Relaxed surfaces of Cu3Pt4 (R-3m)

Miller indices refer to the conventional cell with roughly a = 2.7 Å, c = 45.5 Å. A slab's termination, or an adsorbate's site, needn't be the most stable one. Unless it was free, the lattice is the bulk crystal's, which may come from another functional.

A (0001) slab (Cu3Pt4), relaxed in RPBE:
7
Lattice="2.7599 0 0 -1.38 2.3902 0 0 0 27.2311" pbc="T T F"
Pt 0 0 7.115
Cu 0 1.593 9.267
Pt 1.38 0.797 11.443
Cu 0 0 13.616
Pt 0 1.593 15.788
Cu 1.38 0.797 17.964
Pt 0 0 20.116

A (0001) slab with H added as an adsorbate (Cu12HPt16), relaxed in RPBE with the first 20 atoms held:
29
Lattice="5.5198 0 0 -2.7599 4.7803 0 0 0 27.2311" pbc="T T F"
Pt 0 0 5.865
Pt 2.76 0 5.865
Pt -1.38 2.39 5.865
Pt 1.38 2.39 5.865
Cu 0 1.593 8.017
Cu 2.76 1.593 8.017
Cu -1.38 3.984 8.017
Cu 1.38 3.984 8.017
Pt 1.38 0.797 10.193
Pt 4.14 0.797 10.193
Pt 0 3.187 10.193
Pt 2.76 3.187 10.193
Cu 0 0 12.366
Cu 2.76 0 12.366
Cu -1.38 2.39 12.366
Cu 1.38 2.39 12.366
Pt 0 1.593 14.538
Pt 2.76 1.593 14.538
Pt -1.38 3.984 14.538
Pt 1.38 3.984 14.538
Cu 1.377 0.798 16.721
Cu 4.143 0.798 16.721
Cu 0 3.183 16.721
Cu 2.76 3.187 16.715
Pt 2.76 0 18.862
Pt 1.41 2.408 18.902
Pt 4.109 2.408 18.902
Pt 2.76 4.745 18.902
H 0 1.593 19.784

A (0001) slab with H added as an adsorbate (Cu12HPt16), relaxed in RPBE with the first 20 atoms held:
29
Lattice="5.5198 0 0 -2.7599 4.7803 0 0 0 27.2311" pbc="T T F"
Pt 0 0 5.865
Pt 2.76 0 5.865
Pt -1.38 2.39 5.865
Pt 1.38 2.39 5.865
Cu 0 1.593 8.017
Cu 2.76 1.593 8.017
Cu -1.38 3.984 8.017
Cu 1.38 3.984 8.017
Pt 1.38 0.797 10.193
Pt 4.14 0.797 10.193
Pt 0 3.187 10.193
Pt 2.76 3.187 10.193
Cu 0 0 12.366
Cu 2.76 0 12.366
Cu -1.38 2.39 12.366
Cu 1.38 2.39 12.366
Pt 0 1.593 14.538
Pt 2.76 1.593 14.538
Pt -1.38 3.984 14.538
Pt 1.38 3.984 14.538
Cu 1.38 0.797 16.73
Cu 4.14 0.797 16.716
Cu 0 3.187 16.716
Cu 2.76 3.187 16.716
Pt -1.38 2.39 18.855
Pt 1.38 2.424 18.908
Pt 0.029 4.764 18.908
Pt 2.731 4.764 18.908
H 1.38 0.797 19.791

A (0001) slab with H added as an adsorbate (Cu12HPt16), relaxed in RPBE with the first 20 atoms held:
29
Lattice="5.5198 0 0 -2.7599 4.7803 0 0 0 27.2311" pbc="T T F"
Pt 0 0 5.865
Pt 2.76 0 5.865
Pt -1.38 2.39 5.865
Pt 1.38 2.39 5.865
Cu 0 1.593 8.017
Cu 2.76 1.593 8.017
Cu -1.38 3.984 8.017
Cu 1.38 3.984 8.017
Pt 1.38 0.797 10.193
Pt 4.14 0.797 10.193
Pt 0 3.187 10.193
Pt 2.76 3.187 10.193
Cu 0 0 12.366
Cu 2.76 0 12.366
Cu -1.38 2.39 12.366
Cu 1.38 2.39 12.366
Pt 0 1.593 14.538
Pt 2.76 1.593 14.538
Pt -1.38 3.984 14.538
Pt 1.38 3.984 14.538
Cu 1.367 0.789 16.721
Cu 4.153 0.789 16.721
Cu 0 3.187 16.713
Cu 2.76 3.202 16.721
Pt 2.76 0.001 18.862
Pt 1.381 2.39 18.862
Pt 4.139 2.39 18.862
Pt 0 0 18.984
H 0 0 20.544
